Relaxed point defects in Cd2TiSn2O8 (C2/m)

Each is one defect in a periodic cell, named by the atoms that it adds and removes. Nearby atoms may have rearranged, and its site needn't be the most stable one. Unless it was free, the lattice is the bulk crystal's, which may come from another functional.

One Ti vacancy (Cd12O48Sn12Ti5, charge -4), loosely relaxed in r2SCAN:
77
Lattice="-3.2662 0 9.8658 -10.8189 0 -0.2914 -5.4095 -9.4733 -0.1457" pbc="T T T"
Sn -10.883 -1.581 -0.201
Sn -5.473 -7.889 -0.056
O -12.221 -9.472 0.021
O -12.177 -3.192 -0.005
O -6.759 -9.471 0.142
O -6.768 -6.278 0.141
O -12.128 -6.312 0.225
O -6.719 -3.159 0.37
O -15.462 -7.914 1.441
Cd -13.92 -9.471 1.521
O -10.369 -7.725 1.645
Cd -8.356 -6.293 1.65
O -10.052 -1.556 1.586
O -10.289 -4.995 1.664
O -4.88 -4.476 1.809
Cd -2.946 -3.177 1.794
O -4.959 -1.746 1.789
Ti -11.636 -6.388 2.175
Ti -6.226 -3.081 2.32
O -12.903 -7.724 2.705
Cd -14.915 -6.293 2.7
O -12.982 -4.994 2.685
Cd -9.351 -9.472 2.828
O -7.573 -4.476 2.831
Cd -9.506 -3.176 2.845
O -7.493 -1.745 2.85
O -7.809 -7.914 2.908
O -2.4 -1.557 3.054
O -11.142 -6.311 4.124
O -11.05 -9.472 4.328
O -5.733 -3.158 4.269
O -11.094 -3.192 4.353
O -11.102 0.001 4.353
O -5.684 -6.277 4.499
Sn -12.389 -1.582 4.55
Sn -12.361 -7.962 4.671
Sn -6.978 -7.889 4.696
Sn -12.418 -4.686 4.657
Sn -7.009 -4.784 4.802
Sn -6.953 -1.507 4.816
O -13.658 -9.471 4.998
O -13.671 -3.187 5.074
O -13.662 -6.351 5.175
O -8.26 -6.284 5.219
O -8.253 -3.118 5.32
O -8.297 -9.471 5.35
Cd -15.461 -9.472 6.275
O -17.351 -8.075 6.474
Cd -9.925 -6.327 6.613
O -11.894 -5.013 6.643
O -11.942 -1.394 6.62
O -11.902 -7.714 6.666
O -6.484 -4.457 6.789
Cd -4.516 -3.142 6.759
O -6.493 -1.756 6.811
Ti -13.269 -6.365 7.108
Ti -7.858 -9.471 7.254
Ti -7.859 -3.106 7.253
O -14.635 -7.714 7.549
Cd -16.612 -6.327 7.602
O -14.644 -5.013 7.572
O -9.186 -8.075 7.74
O -9.234 -4.457 7.717
Cd -11.203 -3.142 7.747
O -9.226 -1.756 7.694
Cd -11.076 -9.471 7.94
O -3.776 -1.395 7.886
O -18.24 -9.471 8.865
O -12.875 -6.352 9.041
O -12.868 -3.187 9.141
O -7.466 -3.118 9.186
O -7.457 -6.284 9.287
O -7.47 0.001 9.362
Sn -14.175 -7.963 9.545
Sn -14.119 -4.686 9.558
Sn -8.71 -4.784 9.703
Sn -8.767 -1.508 9.689

One Ti vacancy (Cd12O48Sn12Ti5, charge -3, atomic moments summing to 0.9 μB), loosely relaxed in r2SCAN:
77
Lattice="-3.2662 0 9.8658 -10.8189 0 -0.2914 -5.4095 -9.4733 -0.1457" pbc="T T T"
Sn -10.906 -1.573 -0.225
Sn -5.497 -7.897 -0.08
O -12.207 -9.472 0.039
O -12.174 -3.186 0.003
O -6.777 -9.472 0.137
O -6.765 -6.285 0.149
O -12.118 -6.309 0.232
O -6.709 -3.161 0.377
Cd -13.895 -9.472 1.538
O -15.518 -7.949 1.467
Cd -8.359 -6.288 1.638
O -10.107 -1.521 1.612
O -10.349 -7.715 1.662
O -10.288 -4.984 1.67
O -4.878 -4.487 1.815
Cd -2.95 -3.182 1.784
O -4.939 -1.755 1.807
Ti -11.636 -6.372 2.175
Ti -6.226 -3.097 2.32
O -12.923 -7.715 2.688
Cd -14.912 -6.287 2.712
O -12.983 -4.983 2.68
Cd -9.376 -9.472 2.811
O -7.574 -4.487 2.825
O -7.513 -1.755 2.833
O -7.751 -7.95 2.881
Cd -9.502 -3.182 2.856
O -2.342 -1.52 3.027
O -11.153 -6.309 4.118
O -16.494 -9.472 4.212
O -11.064 -9.472 4.31
O -11.096 -3.186 4.346
O -5.743 -3.161 4.263
O -5.688 -6.284 4.492
Sn -12.365 -1.573 4.574
Sn -12.372 -7.958 4.664
Sn -6.955 -7.897 4.719
Sn -12.425 -4.676 4.653
Sn -7.015 -4.793 4.798
Sn -6.963 -1.512 4.808
O -13.663 -9.471 4.99
O -13.683 -3.157 5.024
O -13.667 -6.339 5.172
O -8.274 -6.313 5.168
O -8.287 -9.471 5.333
O -8.258 -3.13 5.317
Cd -15.449 -9.471 6.297
O -17.35 -8.076 6.49
Cd -9.931 -6.328 6.59
O -11.903 -4.992 6.639
O -11.94 -1.393 6.636
O -11.904 -7.703 6.657
Cd -4.522 -3.142 6.736
O -6.494 -4.478 6.784
O -6.495 -1.767 6.802
Ti -13.269 -6.353 7.108
Ti -7.859 -9.472 7.253
Ti -7.859 -3.117 7.253
O -14.633 -7.702 7.559
Cd -16.606 -6.327 7.624
O -14.635 -4.992 7.576
O -9.188 -8.077 7.724
O -9.225 -4.478 7.722
O -9.224 -1.767 7.704
Cd -11.197 -3.142 7.77
Cd -11.089 -9.471 7.918
O -3.778 -1.393 7.87
O -18.25 -9.472 8.881
O -12.87 -6.34 9.044
O -12.875 -9.472 9.225
O -12.855 -3.157 9.191
O -7.461 -3.131 9.189
O -7.446 -6.313 9.337
Sn -14.164 -7.958 9.552
Sn -14.113 -4.677 9.562
Sn -8.703 -4.793 9.707
Sn -8.756 -1.513 9.697

One Sn vacancy (Cd12O48Sn11Ti6, charge -4), loosely relaxed in r2SCAN:
77
Lattice="-3.2662 0 9.8658 -10.8189 0 -0.2914 -5.4095 -9.4733 -0.1457" pbc="T T T"
Sn -10.818 -1.639 -0.292
O -7.01 -6.051 -0.087
Sn -5.408 -1.526 -0.146
O -12.112 -9.469 0.045
O -12.122 -3.215 0.023
O -12.036 -6.352 0.261
O -6.674 -3.107 0.373
O -1.398 -0.238 0.56
Cd -13.893 -9.422 1.315
Cd -8.281 -6.314 1.564
O -15.724 -8.149 1.676
O -10.266 -7.705 1.696
O -10.286 -4.969 1.699
O -10.279 -1.407 1.679
Cd -2.948 -3.146 1.776
O -4.887 -1.77 1.834
O -4.956 -4.489 1.876
Ti -6.233 -9.341 2.133
Ti -11.608 -6.352 2.183
Ti -6.286 -3.136 2.252
O -12.949 -7.705 2.643
Cd -14.941 -6.328 2.567
O -12.988 -4.975 2.655
O -7.612 -8.078 2.795
O -7.622 -4.488 2.817
O -7.579 -1.742 2.794
Cd -9.528 -3.126 2.855
O -2.209 -1.398 2.986
Cd -4.05 -0.031 3.059
O -16.612 -9.463 3.966
O -11.191 -6.328 4.122
O -5.793 -3.139 4.25
O -11.152 -9.472 4.313
O -11.153 -3.175 4.315
O -5.754 -6.304 4.42
Sn -12.453 -7.956 4.64
Sn -12.451 -4.684 4.639
Sn -12.45 -1.588 4.64
Sn -7.043 -7.868 4.786
Sn -7.043 -4.776 4.787
Sn -7.042 -1.533 4.786
O -13.752 -9.472 4.967
O -13.749 -3.174 4.965
O -13.714 -6.327 5.156
O -8.332 -6.304 5.153
O -8.291 -9.465 5.315
O -8.292 -3.138 5.324
O -17.293 -8.077 6.485
Cd -10.035 -0.03 6.512
O -11.957 -7.705 6.636
O -11.916 -4.976 6.623
O -11.873 -1.399 6.585
Cd -9.965 -6.327 6.714
Cd -4.557 -3.126 6.714
O -6.464 -4.488 6.756
O -6.504 -1.742 6.778
Ti -13.296 -6.351 7.096
Ti -7.802 -3.135 7.319
Ti -7.853 -9.339 7.438
O -9.182 -8.148 7.604
O -14.64 -7.704 7.583
O -14.617 -4.968 7.579
Cd -16.624 -6.313 7.717
O -9.13 -4.488 7.695
O -9.195 -1.768 7.738
Cd -11.136 -3.147 7.794
O -3.803 -1.407 7.892
Cd -11.012 -9.423 7.963
O -12.869 -6.352 9.018
O -12.687 -0.236 9.011
O -12.791 -9.469 9.235
O -7.411 -3.11 9.2
O -12.78 -3.215 9.256
Sn -14.085 -7.964 9.572
Sn -14.085 -4.708 9.572
O -7.077 -6.058 9.659
Sn -8.674 -4.97 9.719

One Sn vacancy (Cd12O48Sn11Ti6, charge -3, atomic moments summing to 0.8 μB), loosely relaxed in r2SCAN:
77
Lattice="-3.2662 0 9.8658 -10.8189 0 -0.2914 -5.4095 -9.4733 -0.1457" pbc="T T T"
Sn -5.414 -4.84 -0.146
Sn -5.409 -1.522 -0.147
O -12.112 -9.469 0.042
O -6.887 -6.163 -0.03
O -12.125 -3.216 0.022
O -12.077 -6.34 0.234
O -6.675 -3.131 0.374
O -1.393 -0.229 0.564
Cd -13.9 -9.413 1.304
Cd -8.309 -6.32 1.604
O -15.723 -8.127 1.676
O -10.286 -7.7 1.691
O -10.283 -4.984 1.694
O -10.275 -1.401 1.679
O -4.924 -4.495 1.85
Cd -2.923 -3.122 1.805
O -4.892 -1.777 1.832
Ti -6.222 -9.331 2.134
Ti -11.627 -6.356 2.186
Ti -6.274 -3.121 2.288
O -12.955 -7.708 2.644
Cd -14.949 -6.329 2.618
O -12.995 -4.975 2.654
O -7.613 -8.07 2.793
O -7.606 -4.498 2.805
Cd -9.538 -3.13 2.84
O -7.57 -1.753 2.79
O -2.21 -1.381 2.99
Cd -4.048 -0.024 3.06
O -16.611 -9.459 3.964
O -11.197 -6.328 4.112
O -11.152 -3.173 4.313
O -5.794 -3.147 4.253
O -5.749 -6.305 4.446
O -5.742 -0.003 4.455
Sn -12.452 -7.961 4.639
Sn -12.452 -4.678 4.639
Sn -12.451 -1.583 4.64
Sn -7.043 -7.872 4.785
Sn -7.042 -4.786 4.786
Sn -7.041 -1.527 4.786
O -13.75 -3.172 4.966
O -8.336 -6.304 5.126
O -8.342 -0.003 5.117
O -13.707 -6.328 5.166
O -8.291 -9.46 5.318
O -8.29 -3.147 5.32
O -17.292 -8.07 6.487
Cd -10.037 -0.024 6.51
O -11.95 -7.708 6.635
O -11.91 -4.975 6.624
O -11.874 -1.381 6.582
Cd -9.957 -6.33 6.663
Cd -4.546 -3.129 6.73
O -6.478 -4.498 6.768
O -6.514 -1.753 6.783
Ti -13.278 -6.355 7.092
Ti -7.811 -3.121 7.284
Ti -7.862 -9.331 7.438
O -9.18 -8.127 7.605
O -14.62 -7.7 7.586
O -14.621 -4.983 7.584
Cd -16.593 -6.319 7.672
O -9.159 -4.497 7.721
O -9.192 -1.778 7.74
Cd -11.161 -3.123 7.766
O -3.809 -1.401 7.893
Cd -11.003 -9.411 7.977
O -12.832 -6.341 9.044
O -12.691 -0.228 9.009
O -12.792 -9.469 9.237
O -7.412 -3.137 9.199
O -12.779 -3.216 9.256
Sn -14.086 -7.957 9.572
O -7.201 -6.165 9.599
Sn -14.085 -4.707 9.573
Sn -14.084 -1.635 9.573

One interstitial O atom (Cd12O49Sn12Ti6, charge -2), loosely relaxed in r2SCAN:
79
Lattice="-3.2662 0 9.8658 -10.8189 0 -0.2914 -5.4095 -9.4733 -0.1457" pbc="T T T"
Sn -10.919 -8.029 -0.233
O -12.158 -3.15 -0.076
Sn -5.509 -1.443 -0.087
O -6.746 -6.325 0.067
O -12.073 -6.348 0.252
O -6.673 -9.472 0.39
O -6.663 -3.129 0.387
Cd -13.543 -9.471 1.285
O -11.268 -9.47 1.259
O -15.662 -8.116 1.52
Cd -8.205 -6.282 1.67
O -10.45 -4.742 1.704
O -10.263 -1.364 1.669
O -10.101 -7.359 1.756
O -5.039 -4.733 1.844
Cd -2.796 -3.192 1.821
O -4.696 -2.115 1.886
Ti -11.507 -6.256 2.231
Ti -11.543 0 2.201
Ti -6.102 -3.223 2.371
O -12.952 -7.654 2.664
O -13.041 -4.937 2.711
O -7.538 -8.132 2.806
Cd -14.872 -6.368 2.762
O -7.544 -1.818 2.802
O -7.629 -4.537 2.851
Cd -9.464 -3.106 2.912
Cd -4.16 -0.001 2.888
O -2.138 -1.339 2.955
O -11.185 -6.277 4.149
O -11.16 -0.002 4.118
O -11.16 -3.15 4.329
O -5.775 -3.194 4.283
O -5.747 -6.324 4.473
O -5.73 0 4.512
Sn -12.469 -7.948 4.638
Sn -12.453 -1.621 4.64
Sn -12.483 -4.671 4.671
Sn -7.039 -7.854 4.784
Sn -7.07 -4.803 4.813
Sn -7.06 -1.525 4.776
O -13.771 -3.128 4.962
O -8.358 -6.345 5.105
O -13.693 -6.31 5.185
O -8.35 0 5.195
O -8.283 -3.164 5.32
O -2.875 0.001 5.465
O -17.337 -8.099 6.484
O -11.883 -7.66 6.616
Cd -9.976 -6.306 6.573
O -11.909 -4.909 6.635
O -11.931 -1.375 6.631
Cd -4.567 -3.168 6.723
O -6.495 -4.563 6.774
O -6.474 -1.813 6.755
Cd -9.957 0 6.794
Ti -13.233 0 7.116
Ti -13.203 -6.335 7.177
Ti -7.795 -3.135 7.317
O -14.568 -7.563 7.551
O -14.599 -4.916 7.591
O -9.205 -8.114 7.72
Cd -16.524 -6.315 7.663
O -9.188 -4.558 7.73
O -9.159 -1.911 7.691
Cd -11.116 -3.157 7.815
O -3.799 -1.359 7.867
Cd -5.715 -0.001 7.916
O -12.869 -0.001 9.044
O -12.836 -6.321 9.078
O -10.23 -0.002 9.144
O -12.791 -3.15 9.247
O -7.426 -3.155 9.214
O -7.398 0 9.28
O -7.376 -6.325 9.389
Sn -14.098 -4.69 9.561
Sn -14.104 -1.628 9.562
Sn -8.692 -7.845 9.706
Sn -8.685 -4.788 9.7

One interstitial O atom (Cd12O49Sn12Ti6, charge -1, atomic moments summing to 0.9 μB), relaxed in r2SCAN:
79
Lattice="-3.2662 0 9.8658 -10.8189 0 -0.2914 -5.4095 -9.4733 -0.1457" pbc="T T T"
Sn -10.807 -4.684 -0.274
Sn -10.79 -1.638 -0.275
Sn -5.381 -7.835 -0.129
Sn -5.398 -4.792 -0.127
O -12.113 -3.152 0.009
O -12.073 -6.335 0.228
O -6.705 -6.322 0.155
O -6.663 -3.14 0.375
O -1.278 0 0.533
O -6.345 -0.002 1.143
O -15.714 -8.106 1.564
Cd -8.322 -6.289 1.622
O -10.199 -7.56 1.692
O -10.312 -4.893 1.706
O -10.304 -1.368 1.71
Cd -2.912 -3.185 1.767
O -4.789 -1.915 1.839
Cd -8.43 0 1.75
O -4.902 -4.581 1.853
Ti -11.576 -6.317 2.214
Ti -6.166 -3.156 2.361
Ti -0.905 0 2.44
O -12.98 -7.634 2.714
Cd -14.889 -6.32 2.737
O -12.959 -4.927 2.66
O -7.587 -8.115 2.812
O -7.551 -4.546 2.806
Cd -9.48 -3.154 2.882
O -7.57 -1.841 2.861
Cd -4.202 0 2.888
O -2.177 -1.359 2.957
O -11.15 -6.305 4.115
O -11.195 0.001 4.113
O -5.741 -3.169 4.262
O -11.127 -3.139 4.328
O -5.718 -6.334 4.473
O -5.745 -0.001 4.467
Sn -12.428 -4.669 4.641
Sn -12.448 -7.933 4.681
Sn -12.429 -1.616 4.652
Sn -7.021 -7.856 4.797
Sn -7.02 -4.805 4.787
Sn -7.039 -1.54 4.828
O -13.73 -3.14 4.957
O -8.322 -6.333 5.103
O -13.654 -6.277 5.184
O -8.332 0 5.156
O -8.245 -3.197 5.331
O -2.879 0 5.497
O -17.322 -8.103 6.499
O -11.864 -7.67 6.643
Cd -9.939 -6.326 6.575
O -11.852 -4.916 6.615
O -11.912 -1.37 6.645
Cd -4.529 -3.148 6.72
Cd -9.947 -0.001 6.669
O -6.443 -4.558 6.761
O -6.454 -1.804 6.79
Ti -13.238 0 7.123
Ti -13.187 -6.277 7.165
Ti -7.778 -3.199 7.312
O -14.55 -7.548 7.497
O -14.549 -4.89 7.607
O -9.14 -1.926 7.644
Cd -16.513 -6.314 7.659
O -9.188 -8.112 7.761
O -9.14 -4.584 7.754
Cd -11.104 -3.16 7.804
O -3.777 -1.362 7.906
Cd -5.722 0 7.992
O -15.539 -9.472 8.832
O -12.814 -6.323 9.076
O -12.846 0 9.087
O -7.405 -3.152 9.222
O -12.748 -3.162 9.282
O -7.338 -6.312 9.429
O -7.396 -0.001 9.423
Sn -14.181 -7.989 9.559
Sn -8.772 -1.485 9.704

One interstitial Cd atom (Cd13O48Sn12Ti6, charge +2), loosely relaxed in r2SCAN:
79
Lattice="-3.2662 0 9.8658 -10.8189 0 -0.2914 -5.4095 -9.4733 -0.1457" pbc="T T T"
Sn -5.412 -4.812 -0.142
O -12.133 -3.177 0.04
O -6.715 -0.022 0.045
O -6.723 -6.344 0.124
O -12.096 -6.357 0.222
O -6.673 -3.197 0.369
O -1.249 -0.026 0.583
O -15.654 -8.124 1.523
O -10.226 -7.738 1.64
Cd -8.327 -6.237 1.56
Cd -3.354 -0.088 1.63
Cd -8.259 -0.022 1.568
O -10.312 -4.994 1.687
O -4.84 -1.795 1.72
O -10.18 -1.39 1.668
O -4.85 -4.527 1.825
Cd -2.931 -3.232 1.784
Ti -11.72 -6.315 2.112
Ti -6.16 -3.092 2.326
Ti -11.363 -0.057 2.284
O -13.013 -7.705 2.629
Cd -14.935 -6.301 2.672
O -12.953 -4.987 2.655
O -7.502 -8.092 2.838
O -7.564 -4.518 2.761
O -7.516 -1.776 2.779
Cd -9.487 -3.204 2.883
O -2.011 -1.408 2.876
Cd -9.618 -8.131 3.89
O -11.207 -6.418 4.093
O -5.783 -3.175 4.231
O -11.112 -0.047 4.158
O -11.163 -3.164 4.304
O -11.237 -9.422 4.424
O -5.684 -6.286 4.485
Sn -12.64 -7.961 4.65
Sn -12.425 -4.701 4.643
Sn -12.523 -1.664 4.599
Sn -7.071 -4.82 4.719
Sn -6.86 -7.856 4.84
Sn -7.065 -1.548 4.781
O -13.788 -3.205 4.893
O -8.36 -6.436 5.05
O -13.745 -6.279 5.147
O -8.439 -0.068 5.073
O -8.259 -9.435 5.285
O -8.312 -3.204 5.257
O -17.294 -8.14 6.524
O -11.981 -7.674 6.615
O -11.915 -4.964 6.615
O -11.99 -1.406 6.586
Cd -9.997 -0.053 6.611
Cd -9.984 -6.328 6.655
O -6.558 -4.599 6.712
Cd -4.583 -3.195 6.673
O -6.526 -1.852 6.741
Ti -13.271 -6.304 7.11
Ti -13.249 -0.056 7.131
Ti -7.847 -3.258 7.218
O -14.613 -7.687 7.552
O -14.641 -4.953 7.597
O -9.227 -8.149 7.714
Cd -16.557 -6.318 7.668
O -9.215 -4.556 7.732
O -9.246 -1.852 7.664
Cd -11.159 -3.181 7.781
Cd -5.744 -0.029 7.777
O -3.818 -1.385 7.865
O -12.84 -6.318 9.035
O -12.843 -0.025 9.037
O -7.421 -3.19 9.128
O -12.79 -3.159 9.245
O -7.382 -6.345 9.407
O -7.36 -0.038 9.363
Sn -14.109 -7.955 9.513
Sn -14.08 -4.682 9.566
Sn -14.113 -1.655 9.559
Sn -8.738 -1.595 9.61
Sn -8.696 -7.867 9.696

One interstitial Ti atom (Cd12O48Sn12Ti7, charge +4), loosely relaxed in r2SCAN:
79
Lattice="-3.2662 0 9.8658 -10.8189 0 -0.2914 -5.4095 -9.4733 -0.1457" pbc="T T T"
Sn -10.772 -4.713 -0.286
Sn -10.856 -1.689 -0.276
O -6.613 -0.028 0.046
O -6.673 -6.282 0.139
O -12.101 -3.225 0.089
O -12.007 -6.437 0.267
O -6.575 -3.101 0.4
O -1.387 -0.028 0.667
O -15.693 -8.11 1.534
Cd -8.345 -6.275 1.467
Cd -8.232 -0.031 1.499
O -9.852 -8.054 1.552
O -4.436 -1.471 1.645
Ti -3.188 -0.065 1.566
O -10.306 -5.078 1.718
Cd -2.963 -3.204 1.742
O -10.231 -1.4 1.694
O -4.871 -4.46 1.816
Ti -11.858 -6.204 2.161
Ti -6.386 -3.313 2.314
Ti -11.328 -0.039 2.336
O -13.017 -7.703 2.587
Cd -14.995 -6.276 2.666
O -13.053 -4.932 2.662
O -7.501 -1.793 2.707
O -7.586 -8.224 2.764
O -7.642 -4.592 2.77
O -2.139 -1.273 2.835
Cd -9.574 -3.22 2.915
Cd -9.673 -8.087 3.886
O -11.262 -6.391 4.047
O -5.843 -3.218 4.187
O -11.281 -3.126 4.248
O -11.171 -0.058 4.197
O -11.258 -9.406 4.383
O -5.764 -6.329 4.436
Sn -12.681 -7.971 4.624
Sn -12.631 -1.639 4.6
Sn -12.493 -4.675 4.69
Sn -7.043 -1.551 4.707
Sn -7.092 -4.841 4.794
Sn -6.923 -7.884 4.876
O -13.867 -3.188 4.912
O -8.4 -6.453 5.047
O -8.459 -0.099 5.013
O -13.777 -6.281 5.143
O -8.347 -3.214 5.231
O -8.316 -9.42 5.33
O -17.297 -8.154 6.554
O -11.964 -7.661 6.567
O -11.93 -4.948 6.627
O -12.02 -1.411 6.595
Cd -9.99 -0.061 6.584
Cd -9.997 -6.313 6.701
O -6.573 -4.597 6.75
Cd -4.61 -3.213 6.75
O -6.528 -1.848 6.683
Ti -13.267 -6.325 7.104
Ti -7.881 -3.18 7.173
Ti -13.23 -0.067 7.181
O -14.555 -7.725 7.553
O -14.636 -4.984 7.629
Cd -16.535 -6.332 7.681
O -9.23 -4.512 7.736
O -9.188 -1.807 7.695
Cd -5.717 -0.022 7.68
O -9.22 -8.142 7.753
Cd -11.156 -3.16 7.805
O -3.826 -1.388 7.918
O -12.786 -6.329 9.042
O -7.366 -3.173 9.115
O -12.889 -0.032 9.125
O -12.758 -3.171 9.306
O -7.333 -6.346 9.45
O -7.152 -0.008 9.438
Sn -14.021 -7.972 9.511
Sn -8.604 -1.56 9.64
Sn -8.694 -7.836 9.709
Sn -8.598 -4.78 9.677

One interstitial Sn atom (Cd12O48Sn13Ti6, charge +4), loosely relaxed in r2SCAN:
79
Lattice="-3.2662 0 9.8658 -10.8189 0 -0.2914 -5.4095 -9.4733 -0.1457" pbc="T T T"
Sn -10.779 -4.705 -0.29
Sn -10.846 -1.685 -0.29
O -6.644 -0.027 0.012
O -6.695 -6.311 0.128
O -12.106 -3.21 0.073
O -12.037 -6.406 0.256
O -6.611 -3.144 0.379
O -1.336 -0.031 0.669
O -15.669 -8.121 1.538
Cd -8.341 -6.233 1.49
Cd -8.213 -0.024 1.51
O -9.991 -7.954 1.587
Sn -3.254 -0.077 1.616
O -10.301 -5.056 1.714
Cd -2.963 -3.257 1.723
O -4.599 -1.626 1.665
O -10.195 -1.412 1.693
O -4.871 -4.494 1.806
Ti -11.815 -6.233 2.152
Ti -6.307 -3.235 2.308
Ti -11.278 -0.06 2.329
O -13.006 -7.704 2.596
Cd -14.97 -6.283 2.665
O -13.016 -4.953 2.658
O -7.476 -1.768 2.714
O -7.585 -8.183 2.773
O -7.593 -4.542 2.758
O -2.105 -1.336 2.839
Cd -9.538 -3.224 2.935
Cd -9.671 -8.029 3.963
O -11.257 -6.382 4.068
O -5.807 -3.196 4.198
O -11.163 -0.058 4.19
O -11.255 -3.127 4.264
O -11.245 -9.398 4.394
O -5.745 -6.327 4.43
Sn -12.681 -7.969 4.632
Sn -12.616 -1.65 4.609
Sn -12.478 -4.676 4.681
Sn -7.036 -1.546 4.72
Sn -7.067 -4.825 4.759
Sn -6.907 -7.877 4.87
O -13.855 -3.195 4.908
O -8.456 -0.097 5.014
O -8.377 -6.434 5.056
O -13.774 -6.277 5.14
O -8.327 -3.209 5.219
O -8.303 -9.419 5.318
O -17.295 -8.152 6.548
O -11.97 -7.663 6.578
O -11.934 -4.95 6.626
O -12.018 -1.409 6.596
Cd -9.987 -0.061 6.584
Cd -9.999 -6.314 6.708
O -6.563 -4.598 6.728
Cd -4.601 -3.206 6.736
O -6.531 -1.846 6.697
Ti -13.271 -6.307 7.101
Ti -7.863 -3.212 7.176
Ti -13.228 -0.062 7.175
O -14.572 -7.716 7.543
O -14.641 -4.977 7.623
O -9.223 -8.147 7.745
Cd -16.544 -6.326 7.674
O -9.228 -4.524 7.726
O -9.205 -1.823 7.673
Cd -5.718 -0.022 7.681
Cd -11.156 -3.165 7.793
O -3.826 -1.383 7.906
O -12.805 -6.33 9.038
O -7.385 -3.189 9.101
O -12.882 -0.032 9.114
O -12.763 -3.171 9.288
O -7.348 -6.352 9.436
Sn -14.065 -7.956 9.5
O -7.196 -0.019 9.451
Sn -8.661 -1.587 9.616
Sn -8.695 -7.847 9.707
Sn -8.627 -4.799 9.679

One interstitial Sn atom (Cd12O48Sn13Ti6, charge +2), loosely relaxed in r2SCAN:
79
Lattice="-3.2662 0 9.8658 -10.8189 0 -0.2914 -5.4095 -9.4733 -0.1457" pbc="T T T"
Sn -10.757 -4.69 -0.26
Sn -5.338 -7.827 -0.129
O -12.149 -3.222 -0.042
O -6.527 -0.083 0.03
O -12.032 -6.336 0.222
O -6.679 -6.321 0.179
O -6.737 -9.445 0.298
O -6.592 -3.059 0.361
Sn -8.109 -1.344 0.601
O -15.834 -8.104 1.591
Cd -8.334 -6.293 1.623
O -10.302 -7.728 1.678
O -10.258 -4.987 1.7
O -10.503 -1.443 1.685
O -4.849 -4.513 1.818
Cd -2.849 -3.198 1.813
O -4.807 -1.794 1.824
Ti -11.663 -6.427 2.13
Ti -1.07 -0.007 2.315
Ti -6.035 -3.194 2.398
O -12.975 -4.988 2.631
O -12.982 -7.725 2.727
Cd -14.889 -6.292 2.68
Cd -14.504 -9.43 2.844
O -7.66 -8.113 2.808
O -7.492 -4.486 2.775
Cd -9.571 -9.467 2.918
Cd -9.498 -3.269 2.914
O -7.593 -1.761 2.874
O -2.251 -1.362 2.978
O -11.181 -0.006 4.044
O -11.154 -6.31 4.086
O -11.111 -3.153 4.342
O -5.705 -3.149 4.262
O -5.694 -6.326 4.419
Sn -12.415 -4.691 4.594
Sn -12.413 -1.63 4.644
O -5.701 -0.007 4.582
Sn -12.36 -7.911 4.706
Sn -6.986 -7.848 4.758
Sn -7.013 -4.826 4.763
Sn -6.987 -1.542 4.846
O -13.713 -3.164 4.93
O -13.741 -9.458 4.97
O -8.31 -6.34 5.069
O -13.677 -6.314 5.181
O -8.265 -9.468 5.307
O -8.251 -3.197 5.298
O -17.283 -8.103 6.464
Cd -9.943 -6.315 6.531
O -11.885 -4.946 6.584
O -11.862 -1.339 6.618
O -11.855 -7.645 6.651
O -6.455 -4.562 6.733
Cd -4.53 -3.183 6.677
Cd -9.942 -0.003 6.685
O -6.474 -1.827 6.79
Ti -13.26 -6.241 7.09
Ti -7.845 -9.414 7.197
Ti -7.821 -3.228 7.217
O -14.562 -7.657 7.581
O -14.553 -4.921 7.608
Cd -11.113 -3.172 7.646
Cd -11.07 -9.441 7.676
O -9.115 -8.072 7.738
Cd -16.512 -6.313 7.678
O -9.188 -4.54 7.717
O -9.094 -1.828 7.718
O -3.794 -1.357 7.805
O -12.863 -0.042 9.043
O -12.767 -6.29 9.052
O -12.604 -9.425 9.236
O -7.321 -3.25 9.172
O -12.75 -3.08 9.254
O -7.318 -6.299 9.445
Sn -13.974 -7.941 9.534
Sn -14.241 -1.641 9.489
Sn -8.671 -4.801 9.691
Sn -8.365 -1.545 9.653
